Relaxed surfaces of BiK3O3 (P213)

Miller indices refer to the conventional cell with roughly a = 8.3 Å. A slab's termination, or an adsorbate's site, needn't be the most stable one. Unless it was free, the lattice is the bulk crystal's, which may come from another functional.

A (110) slab (8 Bi, 24 K and 24 O atoms), relaxed in r2SCAN with the first 22 atoms held:
56
Lattice="8.3779 0 0 0 11.8481 0 0 0 27.0805" pbc="T T F"
K 0.383 2.962 11.517
K 4.529 8.886 11.578
K 3.849 2.481 12.059
K 6.061 5.609 12.059
K 7.994 8.344 12.059
Bi 1.905 11.58 12.059
Bi 2.284 5.924 12.327
K 6.506 0 12.374
O 3.923 11.413 12.446
O 0.266 5.538 12.495
O 1.513 1.268 13.376
O 5.702 7.618 13.704
O 4.455 3.348 14.586
O 8.111 9.322 14.635
K 2.317 8.886 14.706
Bi 6.473 2.962 14.754
K 3.805 0.542 15.021
K 1.872 3.277 15.021
K 8.038 6.405 15.021
Bi 6.094 9.154 15.021
K 0.34 0 15.502
K 4.572 5.924 15.564
O 5.404 1.852 8.121
K 2.403 2.799 8.759
Bi 6.396 8.893 8.798
K 7.857 0.665 8.914
O 8.17 3.31 8.889
O 4.368 9.171 8.899
Bi 6.123 3.374 9.222
K 3.955 6.492 9.237
K 1.902 9.532 9.325
K 0.265 5.807 9.641
K 4.591 11.844 9.629
O 6.391 7.247 10.045
O 6.958 10.266 10.238
O 2.003 0.71 10.252
O 2.693 4.618 10.777
O 6.237 2.264 10.995
O 2.113 7.581 11.078
O 6.302 1.305 16.002
O 2.048 6.622 16.085
O 6.882 4.268 16.304
O 6.192 8.176 16.829
O 2.769 10.468 16.843
O 2.203 1.639 17.035
K 4.454 3.079 17.44
K 0.402 8.89 17.451
K 8.143 2.395 17.843
K 6.091 11.202 17.755
Bi 1.934 5.512 17.859
O 3.981 5.576 18.192
K 3.668 8.222 18.167
O 0.179 11.563 18.182
K 6.592 6.087 18.322
Bi 2.207 11.841 18.283
O 1.215 7.034 18.959

A (100) slab (8 Bi, 24 K and 24 O atoms), relaxed in r2SCAN:
56
Lattice="8.3779 0 0 0 8.3779 0 0 0 32.8486" pbc="T T F"
K 7.29 3.854 8.004
K 0.673 7.831 7.972
O 0.035 1.752 8.618
O 8.08 5.942 9.4
Bi 6.079 6.314 9.831
Bi 1.654 2.011 9.9
O 2.252 0.038 9.989
O 5.604 4.328 10.051
K 2.323 5.796 10.062
K 6.404 1.795 10.518
O 0.494 2.072 11.581
O 6.203 6.826 11.812
K 0.355 7.852 11.94
K 8.031 4.516 11.981
O 2.042 5.661 12.545
K 3.727 8.04 12.481
K 4.533 4.487 12.616
O 4.425 1.978 13.677
K 1.776 2.238 13.976
Bi 6.427 1.881 14.179
O 6.751 3.918 14.283
O 1.429 8.005 14.426
K 6.458 6.503 14.491
Bi 1.917 6.019 14.576
O 3.935 6.262 14.883
K 3.728 0.393 16.027
K 4.462 3.828 16.084
O 6.214 1.553 16.201
O 2.025 2.636 16.648
K 0.273 0.361 16.764
K 7.917 3.796 16.821
O 8.124 6.305 17.966
Bi 6.106 6.548 18.273
O 5.618 4.562 18.423
K 2.269 6.064 18.358
O 2.563 0.271 18.566
Bi 2.238 2.308 18.669
K 5.965 1.951 18.873
O 0.236 2.211 19.171
K 0.344 8.08 20.233
O 6.231 6.905 20.304
K 7.916 4.527 20.368
K 4.544 4.715 20.909
K 3.842 8.051 20.868
O 2.014 5.741 21.037
O 4.683 2.117 21.268
K 2.215 2.394 22.331
K 6.511 6.771 22.787
O 1.415 8.238 22.798
Bi 5.843 2.178 22.949
O 6.441 4.15 22.859
Bi 1.89 6.253 23.018
O 3.891 6.625 23.449
O 4.224 2.437 24.23
K 3.101 0.335 24.845
K 4.862 4.736 24.876

A (111) slab (12 Bi, 36 K and 36 O atoms), relaxed in r2SCAN with the first 33 atoms held:
84
Lattice="11.8481 0 0 5.924 10.2608 0 0 0 30.5856" pbc="T T F"
K 5.924 3.42 12.126
K 14.495 4.948 12.617
K 8.886 5.494 12.617
K 12.163 10.079 12.617
K 0 0 13.132
K 3.504 1.397 13.734
K 8.886 2.336 13.734
K 5.382 6.527 13.734
O 10.966 4.375 13.753
O 14.424 7.309 13.753
O 10.154 8.837 13.753
O 6.31 1.676 14.464
O 4.22 3.958 14.464
O 7.241 4.627 14.464
K 11.848 6.841 14.619
Bi 12.116 3.266 15.055
Bi 8.618 8.396 15.055
Bi 14.81 8.86 15.055
Bi 5.924 3.42 15.492
O 2.527 0.006 15.904
O 10.58 2.185 15.904
O 4.666 8.07 15.904
K 9.367 4.853 16.177
K 14.81 5.686 16.177
K 11.367 9.983 16.177
O 12.284 4.69 16.535
O 9.768 7.539 16.535
O 13.493 8.293 16.535
K 0 0 16.963
K 8.571 1.528 17.454
K 2.962 2.074 17.454
K 6.239 6.659 17.454
K 11.848 6.841 17.969
K 12.313 2.724 7.945
K 8.051 8.496 7.945
K 15.181 9.301 7.945
O 2.446 0.627 8.712
O 10.082 1.805 8.712
O 5.244 7.829 8.712
K 9.513 4.75 8.774
K 14.826 5.864 8.774
K 11.205 9.908 8.774
O 12.195 5.02 9.226
O 10.098 7.451 9.226
O 13.252 8.051 9.226
K 0 0 9.947
Bi 8.585 1.623 10.14
Bi 3.037 2.014 10.14
Bi 6.15 6.624 10.14
Bi 11.848 6.841 10.162
O 4.652 1.03 10.928
O 8.63 3.514 10.928
O 4.49 5.717 10.928
K 11.387 3.204 11.417
K 15.228 8.259 11.417
K 8.93 9.058 11.417
O 9.754 0.705 11.56
O 1.657 1.461 11.56
O 6.361 8.095 11.56
O 5.161 0.967 18.433
O 8.43 3.986 18.433
O 4.181 5.308 18.433
K 11.363 3.149 18.68
K 15.287 8.266 18.68
K 8.894 9.106 18.68
O 10.217 0.688 19.24
O 1.412 1.068 19.24
O 6.144 8.504 19.24
K 5.924 3.42 19.345
Bi 14.528 4.806 19.808
Bi 8.746 5.537 19.808
Bi 12.27 10.179 19.808
Bi 0 0 20.293
O 10.539 4.851 20.482
O 14.226 6.702 20.482
O 10.779 8.969 20.482
K 3.585 1.328 20.98
K 8.906 2.441 20.98
K 5.281 6.493 20.98
O 6.364 1.403 21.217
O 3.957 4.048 21.217
O 7.451 4.81 21.217
K 11.848 6.841 21.604
K 5.924 3.42 22.658

A (201) slab (12 Bi, 36 K and 36 O atoms), relaxed in r2SCAN with the first 32 atoms held:
84
Lattice="8.3779 0 0 0 18.7335 0 0 0 28.4973" pbc="T T F"
K 2.317 12.077 12.076
Bi 6.094 12.431 12.291
Bi 1.905 2.556 12.46
K 6.506 2.91 12.674
O 3.923 2.519 12.88
O 2.129 17.261 12.874
K 4.529 18.581 12.856
O 1.513 4.43 13.224
K 8.038 9.823 13.16
O 2.676 14.273 13.462
K 7.994 18.219 13.483
O 4.455 6.786 13.713
K 4.572 9.538 13.826
Bi 6.473 6.472 13.995
K 1.872 6.856 14.149
O 2.06 10.601 14.227
O 6.249 11.879 14.27
K 6.061 15.624 14.348
Bi 2.284 16.008 14.503
K 0.383 12.942 14.671
O 0.266 15.695 14.784
K 3.805 4.261 15.014
O 6.865 8.207 15.035
K 3.849 12.657 15.337
O 5.702 18.051 15.273
O 8.111 1.228 15.618
K 0.34 3.899 15.642
O 6.318 5.219 15.624
K 2.317 0.837 15.823
Bi 6.094 1.191 16.037
Bi 1.905 10.049 16.207
K 6.506 10.403 16.421
K 0.667 7.098 7.509
O 5.117 3.536 8.035
O 8.077 4.818 8.181
K 2.472 4.343 8.305
Bi 6.086 5.21 8.611
O 0.246 9.002 9.149
K 7.808 2.475 9.191
O 2.362 6.721 9.54
K 7.572 11.216 9.527
K 4.588 2.128 10.093
Bi 6.357 17.722 10.163
O 4.329 18.016 10.197
O 1.968 2.853 10.42
Bi 1.833 8.512 10.395
K 1.883 18.572 10.514
O 6.21 4.619 10.621
K 6.583 8.118 10.655
K 0.414 5.338 10.898
O 6.935 0.718 11.126
K 3.915 15.644 11.429
K 3.769 5.351 11.523
O 5.85 10.554 11.509
O 8.117 12.558 11.837
O 6.371 16.507 11.836
O 0.627 7.788 11.891
K 0.233 15.157 12.035
K 4.422 7.323 16.462
O 4.816 14.692 16.606
O 2.182 5.973 16.662
O 3.928 9.922 16.661
O 1.661 11.927 16.988
K 7.958 17.129 16.974
K 8.104 6.836 17.068
O 2.746 3.029 17.371
K 4.603 17.142 17.599
K 2.394 14.362 17.842
O 2.022 17.862 17.876
K 6.072 3.909 17.984
O 6.157 0.893 18.077
Bi 6.022 13.968 18.103
O 0.14 4.465 18.3
Bi 2.168 4.758 18.334
K 0.399 1.618 18.404
K 3.383 11.264 18.97
O 6.551 15.76 18.958
K 3.619 1.272 19.306
O 4.435 13.479 19.349
Bi 1.897 17.27 19.886
K 6.661 18.137 20.193
O 3.888 17.663 20.316
O 0.928 0.21 20.462
K 4.856 15.382 20.989

A (221) slab (16 Bi, 48 K and 48 O atoms), relaxed in r2SCAN with the first 52 atoms held:
112
Lattice="11.8481 0 0 5.924 17.7721 0 0 0 28.7212" pbc="T T F"
O 10.966 7.446 11.97
Bi 14.81 12.116 12.003
K 6.239 2.752 12.118
K 11.848 10.054 12.133
Bi 8.618 11.67 12.129
O 8.451 13.7 12.437
K 8.886 5.479 12.507
K 11.848 3.067 12.563
O 7.241 7.882 12.586
K 3.504 4.575 12.762
O 4.22 7.238 12.768
K 11.367 13.502 12.777
O 4.666 11.587 13.035
O 6.31 5.043 13.389
K 8.886 16.113 13.365
O 4.23 1.866 13.549
Bi 12.116 6.733 13.525
K 5.924 13.983 13.457
K 14.495 15.587 13.514
O 13.493 11.973 13.581
O 9.768 11.247 13.786
Bi 5.924 7.001 13.904
K 14.81 9.367 13.946
O 8.5 0.396 13.964
K 9.367 8.565 14.173
K 17.23 17.411 14.158
O 10.58 5.924 14.636
O 12.284 8.506 14.562
Bi 8.886 2.242 14.795
O 10.966 15.345 14.763
K 5.924 0.181 14.925
Bi 2.694 1.796 14.921
K 6.239 10.651 14.91
O 2.527 3.827 15.23
K 8.886 13.378 15.299
K 11.848 10.966 15.356
O 7.241 15.781 15.379
K 5.443 3.629 15.569
K 15.352 12.474 15.555
O 16.069 15.137 15.561
O 10.59 1.714 15.827
K 11.848 4.11 16.25
K 2.962 6.239 16.158
O 6.31 12.941 16.182
K 8.571 5.714 16.306
O 4.23 9.765 16.341
Bi 12.116 14.632 16.318
O 7.569 2.1 16.374
O 3.844 1.374 16.579
Bi 5.924 14.899 16.696
K 14.81 17.266 16.739
O 8.5 8.295 16.757
K 9.284 0.773 7.823
O 9.931 3.342 8.098
K 8.112 17.637 8.107
O 2.652 2.243 8.535
K 5.314 1.6 8.626
O 17.116 17.263 8.998
Bi 2.992 4.167 9.14
K 11.874 2.222 9.417
Bi 8.461 3.746 9.432
O 13.264 17.666 9.456
K 12.309 12.276 9.581
K 14.873 15.467 9.578
O 8.524 5.789 9.745
O 10.118 17.043 9.684
K 11.174 5.486 9.875
K 9.465 14.354 10.051
O 12.244 14.735 10.222
O 4.628 3.68 10.291
K 8.936 8.163 10.625
O 1.6 4.245 10.665
K 6.028 5.934 10.746
O 10.174 11.768 10.749
Bi 6.171 16.542 10.717
Bi 11.896 16.718 10.696
K 14.206 7.659 11.024
O 9.664 3.302 11.073
O 14.402 10.26 11.13
K 3.003 1.419 11.209
K 9.322 0.673 11.435
K 5.331 9.577 11.57
O 0.443 0.58 11.68
O 16.354 15.89 11.715
K 11.348 7.625 17.113
K 9.528 16.329 17.07
O 12.273 16.503 17.189
O 5.151 5.524 17.342
O 10.555 13.821 17.33
K 0.599 0.927 17.555
Bi 8.754 10.213 17.559
K 5.913 8.102 17.667
Bi 14.5 9.584 17.706
O 14.101 11.582 17.729
K 3.031 3.528 18.146
O 13.269 5.758 18.175
K 5.813 1.199 18.266
K 9.412 2.871 18.332
O 10.229 5.364 18.315
O 10.551 9.773 18.404
K 5.311 11.454 18.401
O 12.066 3.006 18.748
Bi 6.382 4.854 18.911
K 11.781 12.001 18.912
O 7.45 9.9 19.112
O 3.899 9.293 19.309
Bi 11.894 4.935 19.463
K 8.865 7.536 19.497
O 5.09 3.474 19.623
K 3.537 6.602 19.736
O 6.183 6.572 20.024
K 5.883 8.948 20.855

A (302) slab (20 Bi, 60 K and 60 O atoms), relaxed in r2SCAN with the first 80 atoms held:
140
Lattice="8.3779 0 0 0 30.2068 0 0 0 30.4257" pbc="T T F"
Bi 6.473 16.794 12.046
K 1.872 17.155 12.247
K 4.572 19.857 12.259
O 2.129 27.638 12.271
Bi 1.905 1.48 12.361
O 5.702 9.535 12.427
K 4.529 28.951 12.418
O 2.676 24.6 12.485
K 6.506 1.805 12.617
O 3.923 1.391 12.773
K 3.805 14.473 12.783
O 2.06 20.862 12.789
O 8.111 11.388 13.006
O 6.249 22.125 12.99
K 7.994 28.513 12.996
K 2.317 10.975 13.161
O 6.865 18.386 13.293
O 1.513 3.244 13.351
Bi 6.094 11.3 13.418
K 0.34 14.036 13.361
O 6.318 15.349 13.507
K 0.383 23.13 13.519
K 6.061 25.831 13.532
Bi 2.284 26.193 13.733
K 8.038 8.604 13.957
O 0.266 25.847 13.973
O 4.455 5.522 14.129
K 3.849 22.764 14.145
Bi 6.473 5.176 14.369
K 1.872 5.537 14.57
K 4.572 8.239 14.583
O 2.129 16.02 14.595
K 4.529 17.333 14.741
Bi 1.905 20.069 14.684
O 2.676 12.982 14.809
O 5.702 28.124 14.751
K 6.506 20.393 14.941
K 3.805 2.855 15.106
O 2.06 9.244 15.112
O 3.923 19.98 15.096
O 6.249 10.507 15.314
K 7.994 16.895 15.319
O 8.111 29.977 15.329
K 2.317 29.564 15.485
O 6.865 6.768 15.617
K 0.34 2.418 15.685
O 1.513 21.833 15.675
Bi 6.094 29.888 15.741
O 6.318 3.731 15.831
K 0.383 11.512 15.843
K 6.061 14.213 15.856
Bi 2.284 14.575 16.056
O 0.266 14.229 16.297
K 8.038 27.193 16.28
K 3.849 11.146 16.469
O 4.455 24.11 16.453
Bi 6.473 23.764 16.693
O 2.129 4.402 16.919
K 1.872 24.126 16.894
K 4.572 26.828 16.906
Bi 1.905 8.451 17.008
O 2.676 1.364 17.132
K 4.529 5.715 17.065
O 5.702 16.506 17.074
K 6.506 8.775 17.265
O 3.923 8.362 17.42
K 3.805 21.444 17.43
O 2.06 27.833 17.436
K 7.994 5.277 17.643
O 6.249 29.095 17.637
O 8.111 18.359 17.653
K 2.317 17.946 17.808
O 6.865 25.357 17.941
O 1.513 10.215 17.998
K 0.34 21.007 18.008
Bi 6.094 18.27 18.065
K 6.061 2.595 18.179
O 6.318 22.319 18.154
K 0.383 30.1 18.167
Bi 2.284 2.957 18.38
K 0.64 6.587 8.003
O 5.107 2.993 8.104
O 8.07 4.236 8.395
K 2.467 3.764 8.459
Bi 6.081 4.586 8.865
K 7.809 1.786 9.101
Bi 6.377 28.41 9.686
O 4.35 28.701 9.732
O 0.175 8.258 9.866
K 4.585 1.33 9.959
O 2.335 5.984 9.982
K 1.899 29.192 10.091
O 5.576 21.182 10.275
O 1.97 2.034 10.376
K 7.466 10.371 10.518
K 3.946 26.148 10.601
O 6.198 3.783 10.802
K 2.355 22.479 10.834
O 8.183 22.965 10.833
O 6.938 30.034 10.83
Bi 1.773 7.649 11.045
Bi 6.124 22.943 11.073
K 0.23 25.545 11.125
K 0.404 4.424 11.151
O 6.377 27.029 11.227
K 6.518 7.178 11.279
K 7.905 20.341 11.513
K 3.75 4.365 11.774
O 4.419 16.991 11.94
O 0.577 6.735 12.442
O 4.765 13.016 17.984
O 0.23 2.76 18.485
K 7.939 15.386 18.651
K 3.716 29.616 18.913
K 2.329 12.573 19.147
O 2.188 22.928 19.198
K 4.593 15.327 19.274
K 4.418 24.412 19.301
Bi 5.962 12.102 19.38
Bi 1.936 27.015 19.352
O 2.009 15.968 19.624
O 2.749 19.923 19.596
O 3.994 26.992 19.592
K 6.544 27.478 19.592
K 8.135 23.81 19.825
K 3.277 9.38 19.908
O 6.159 17.716 20.049
O 1.387 28.775 20.15
K 6.088 20.765 20.334
O 6.524 13.767 20.444
K 0.396 18.42 20.467
O 4.364 11.493 20.559
O 0.161 21.257 20.693
Bi 2.188 21.547 20.74
K 3.62 17.964 21.325
Bi 1.892 15.164 21.56
O 3.881 15.515 22.031
K 6.656 15.986 21.967
O 0.918 16.758 22.322
K 4.829 13.164 22.423

A (210) slab (12 Bi, 36 K and 36 O atoms), relaxed in r2SCAN with the first 40 atoms held:
84
Lattice="8.3779 0 0 0 18.7335 0 0 0 29.2159" pbc="T T F"
Bi 6.473 6.641 12.038
O 4.455 7.061 12.001
Bi 1.905 15.669 12.207
K 1.872 6.856 12.392
O 2.676 1.961 12.546
O 5.702 11.39 12.515
O 3.923 15.388 12.521
O 6.318 4.662 12.59
K 6.506 15.824 12.591
K 0.383 0.171 12.714
K 3.849 18.277 13.076
K 8.038 9.823 13.381
K 4.572 9.195 13.743
O 2.129 4.705 13.868
O 6.865 7.405 13.911
K 2.317 12.276 13.866
O 8.111 12.712 13.936
O 1.513 16.71 13.942
K 6.061 2.511 14.066
Bi 6.094 12.431 14.25
Bi 2.284 2.725 14.419
O 0.266 2.306 14.456
K 4.529 5.772 14.646
O 2.06 9.805 14.701
K 7.994 5.106 14.93
K 3.805 15.501 15.273
O 6.249 10.802 15.503
K 0.34 14.835 15.558
O 4.455 18.301 15.748
Bi 6.473 17.881 15.785
Bi 1.905 8.176 15.954
K 1.872 18.096 16.138
O 5.702 3.897 16.261
O 3.923 7.895 16.267
K 6.506 8.33 16.338
O 2.676 13.202 16.292
O 6.318 15.902 16.336
K 0.383 11.412 16.461
K 3.849 10.784 16.823
K 8.038 2.33 17.127
K 4.12 11.712 7.246
K 8.111 10.224 7.987
Bi 6.331 13.97 8.241
O 2.054 10.964 8.376
O 4.29 14.112 8.378
O 6.342 11.938 8.701
K 1.835 13.601 8.956
O 5.601 18.614 9.078
K 7.927 17.34 9.567
K 4.423 16.502 9.835
K 2.346 0.873 10.071
O 6.82 14.769 10.075
O 8.176 1.296 10.295
Bi 2.16 10.289 10.337
Bi 6.124 1.157 10.541
K 5.938 9.952 10.476
O 0.172 9.774 10.578
O 2.018 17.263 10.914
K 4.52 13.233 11.024
O 2.121 12.165 11.139
K 7.918 12.527 11.238
K 3.987 4.182 11.631
K 0.198 3.372 11.839
O 6.248 18.456 12.051
K 2.309 4.871 17.34
K 4.548 1.799 17.454
O 1.443 9.333 17.533
K 6.134 13.621 17.511
O 8.16 5.087 17.63
O 2.224 15.957 17.614
O 6.866 18.567 17.702
Bi 6.149 4.963 17.983
O 0.179 13.778 18.049
O 2.05 2.333 18.209
Bi 2.217 13.958 18.16
K 4.386 17.274 18.377
K 8.185 16.391 18.553
O 6.294 3.376 19.31
Bi 2.021 1.062 19.847
O 4.056 0.714 19.928
K 6.589 0.93 19.988
K 0.336 4.235 20.13
K 4.311 3.121 21.086
O 1.86 2.547 21.218
